Relaxed surfaces of Ho3TaO7 (C2221)

Miller indices refer to the conventional cell with roughly a = 7.5 Å, b = 10.4 Å, c = 7.4 Å. A slab's termination, or an adsorbate's site, needn't be the most stable one. Unless it was free, the lattice is the bulk crystal's, which may come from another functional.

A (011) slab (24 Ho, 56 O and 8 Ta atoms), relaxed in r2SCAN:
88
Lattice="7.4898 0 0 0 12.7843 0 0 0 26.5589" pbc="T T F"
O 0.002 0.371 7.635
O 1.465 3.142 7.812
O 5.895 3.108 7.973
O 5.234 9.625 8.005
O 3.034 6.971 8.13
O 3.717 0.088 8.279
O 2.314 9.766 8.286
O 0.088 6.437 8.41
Ta 0.029 2.093 8.505
Ho 5.704 11.946 8.609
Ta 3.734 8.601 8.669
Ho 1.73 12.001 8.693
Ho 1.793 5.156 8.776
Ho 7.13 8.582 8.867
Ho 4.051 2.15 8.978
Ho 5.836 5.232 9.043
O 7.428 10.8 9.437
O 5.328 7.446 9.463
O 3.786 4.383 9.558
O 5.983 1.162 9.691
O 1.311 1.255 9.79
O 7.481 3.777 9.86
O 3.483 8.861 10.607
O 5.067 11.506 10.698
O 2.171 11.621 10.845
O 1.552 5.508 11.075
O 7.462 8.491 11.055
O 3.794 2.045 11.178
O 6.043 5.467 11.292
Ta 7.484 4.202 11.719
Ho 5.404 7.591 11.691
Ho 0.237 10.684 11.709
Ta 3.678 10.659 11.711
Ho 5.526 0.846 11.827
Ho 3.486 4.358 11.778
Ho 1.893 7.592 11.826
Ho 1.982 0.997 11.876
O 6.255 2.908 12.349
O 1.583 3.183 12.352
O 0.029 0.023 12.497
O 3.666 6.537 12.515
O 5.023 9.633 12.677
O 2.163 9.748 12.668
O 3.763 12.212 12.878
O 0.018 4.832 13.681
O 5.908 7.296 13.891
O 1.278 7.411 13.882
O 7.411 10.507 14.044
O 3.774 4.236 14.062
O 5.327 1.076 14.207
O 2.51 1.351 14.21
Ho 5.727 3.263 14.683
Ho 1.781 3.413 14.732
Ho 5.638 9.452 14.733
Ta 3.74 0.057 14.839
Ta 7.423 6.384 14.848
Ho 7.231 12.685 14.781
Ho 3.982 6.36 14.85
Ho 1.659 9.453 14.868
O 2.298 11.576 15.267
O 0.049 2.214 15.381
O 3.717 8.553 15.504
O 5.297 11.535 15.484
O 5.916 5.422 15.714
O 1.322 5.538 15.861
O 7.228 8.182 15.952
O 3.736 0.482 16.699
O 5.056 3.004 16.769
O 2.238 3.098 16.868
O 0.041 12.66 17.001
O 3.683 6.244 17.122
O 1.583 9.598 17.096
Ho 2.092 11.811 17.516
Ho 0.306 2.109 17.581
Ho 3.385 8.462 17.692
Ho 5.538 11.887 17.783
Ho 5.475 5.043 17.866
Ta 7.479 8.443 17.89
Ho 1.959 5.097 17.95
Ta 3.774 2.166 18.054
O 3.833 10.607 18.148
O 7.462 4.171 18.28
O 6.058 7.277 18.273
O 6.779 10.073 18.429
O 2.15 1.151 18.586
O 1.489 7.418 18.554
O 5.209 1.117 18.747
O 3.746 3.889 18.924

A (001) slab (12 Ho, 28 O and 4 Ta atoms), relaxed in r2SCAN with the first 17 atoms held:
44
Lattice="6.4226 0 0 -2.0554 6.0849 0 0 0 28.6646" pbc="T T F"
Ho -0.803 3.043 11.497
O 2.496 1.168 12.942
O 4.126 3.55 13.095
Ta 2.176 3.032 13.276
Ho 4.209 5.864 13.276
O 2.042 5.045 13.456
O 0.307 2.739 13.61
Ho 3.14 0.213 15.055
O 5.237 0.851 15.122
O 2.772 2.62 15.122
O -0.964 5.301 15.122
Ho 5.17 3.042 15.189
O 1.871 4.917 16.634
O 0.241 2.535 16.788
Ho 0.159 0.221 16.968
Ta 2.191 3.053 16.968
O 2.325 1.039 17.149
O 2.772 2.622 7.687
O 5.149 0.937 7.839
O -0.797 5.179 7.93
Ho 3.083 0.313 7.953
Ho 5.021 3.083 8.018
O 1.98 5 9.325
O 0.225 2.569 9.385
Ho 0.054 0.176 9.544
Ta 2.145 3.07 9.462
O 2.308 1.075 9.813
O 4.033 3.341 9.925
O 5.318 0.791 11.433
O 1.599 3.447 11.413
O -0.885 5.228 11.432
Ho 1.221 5.846 11.421
O 4.071 3.523 17.271
Ho 1.32 5.9 18.732
O 5.532 0.726 18.791
O 1.459 3.502 18.836
Ho 5.399 3.002 18.955
O -0.769 5.254 18.966
O 3.391 1.912 19.459
Ta 2.427 3.135 20.498
Ho 4.368 5.926 20.547
O 2.21 5.101 20.692
O 4.337 3.731 20.868
O 1.155 1.926 21.185

A (011) slab (36 Ho, 84 O and 12 Ta atoms), relaxed in r2SCAN with the first 44 atoms held:
132
Lattice="7.4898 0 0 0 12.7843 0 0 0 32.587" pbc="T T F"
O 0 4.734 13.698
O 1.341 7.299 13.735
O 5.945 7.335 13.898
O 3.745 4.229 14.056
O 0 10.526 14.123
O 5.29 1.151 14.193
O 2.404 1.293 14.281
Ho 5.749 3.306 14.627
Ho 1.741 3.383 14.736
Ta 3.731 0 14.786
Ho 7.218 0 14.786
Ta 0.013 6.392 14.786
Ho 4.017 6.392 14.786
Ho 1.741 9.401 14.837
Ho 5.749 9.478 14.946
O 2.404 11.492 15.292
O 5.29 11.633 15.38
O 0 2.258 15.45
O 3.745 8.556 15.517
O 5.945 5.45 15.675
O 1.341 5.485 15.837
O 0 8.05 15.875
O 3.745 0.475 16.712
O 5.086 3.04 16.75
O 2.2 3.076 16.912
O 3.745 6.267 17.137
O 0 12.754 17.07
O 1.545 9.676 17.207
O 6.149 9.818 17.295
Ho 2.004 11.831 17.641
Ho 0.272 2.133 17.801
Ta 3.758 2.133 17.801
Ho 3.473 8.525 17.801
Ta 7.476 8.525 17.801
Ho 5.486 11.909 17.75
Ho 5.486 5.142 17.851
Ho 2.004 5.219 17.96
O 6.149 7.232 18.306
O 1.545 7.374 18.394
O 0 4.296 18.531
O 3.745 10.783 18.464
O 2.2 1.19 18.689
O 5.086 1.226 18.852
O 3.745 3.791 18.889
O 0.019 0.365 7.641
O 1.552 3.097 7.864
O 5.94 3.115 7.953
O 5.255 9.637 7.973
O 3.107 6.957 8.147
O 3.717 0.089 8.289
O 2.303 9.714 8.349
O 0.157 6.455 8.427
Ta 0.049 2.086 8.512
Ho 5.712 11.96 8.611
Ta 3.79 8.6 8.668
Ho 1.737 11.994 8.745
Ho 1.845 5.14 8.78
Ho 4.063 2.168 8.949
Ho 7.19 8.615 8.868
Ho 5.887 5.265 9.054
O 5.385 7.478 9.469
O 7.422 10.816 9.466
O 3.851 4.394 9.567
O 5.981 1.175 9.677
O 1.271 1.217 9.826
O 0.012 3.776 9.851
O 3.579 8.886 10.621
O 5.056 11.516 10.694
O 2.17 11.604 10.894
O 3.769 2.037 11.148
O 1.613 5.471 11.062
O 0.026 8.514 11.054
O 6.174 5.553 11.288
Ta 0.016 4.203 11.715
Ho 1.963 7.572 11.724
Ho 5.471 7.645 11.72
Ta 3.729 10.633 11.74
Ho 5.514 0.865 11.812
Ho 3.498 4.317 11.783
Ho 0.261 10.68 11.768
Ho 1.98 0.974 11.887
O 6.195 2.952 12.286
O 1.584 3.158 12.362
O 0.003 0.037 12.523
O 3.74 6.532 12.471
O 2.194 9.708 12.672
O 5.059 9.707 12.774
O 3.751 12.265 12.855
O 0.006 9.044 19.732
O 1.314 11.603 19.813
O 5.939 11.602 19.915
O 7.485 1.993 20.116
O 3.748 8.488 20.065
O 5.329 5.367 20.225
O 2.45 5.573 20.301
Ho 5.725 7.551 20.7
Ho 7.243 4.208 20.804
Ho 1.769 7.66 20.775
Ho 4.006 10.629 20.819
Ta 7.474 10.676 20.847
Ho 1.726 0.88 20.867
Ho 5.708 0.953 20.863
Ta 3.761 4.322 20.872
O 2.429 2.972 21.299
O 0.024 6.488 21.439
O 3.771 0.011 21.533
O 5.358 3.054 21.525
O 5.915 9.706 21.693
O 1.311 9.793 21.893
O 7.324 12.423 21.966
O 3.757 4.749 22.736
O 5.016 7.308 22.761
O 2.236 7.35 22.91
O 0.106 4.132 23.02
O 1.64 1.047 23.118
O 3.677 10.494 23.121
Ho 2.142 3.26 23.533
Ho 0.318 6.357 23.638
Ho 3.445 12.694 23.719
Ho 5.589 3.385 23.807
Ho 5.482 9.315 23.842
Ta 0.045 12.709 23.919
Ho 1.967 9.35 23.976
Ta 3.794 6.439 24.075
O 3.902 2.071 24.16
O 6.048 11.595 24.238
O 7.462 8.436 24.298
O 6.852 1.568 24.44
O 2.195 5.41 24.634
O 1.51 11.673 24.614
O 5.297 5.428 24.723
O 3.764 8.16 24.946
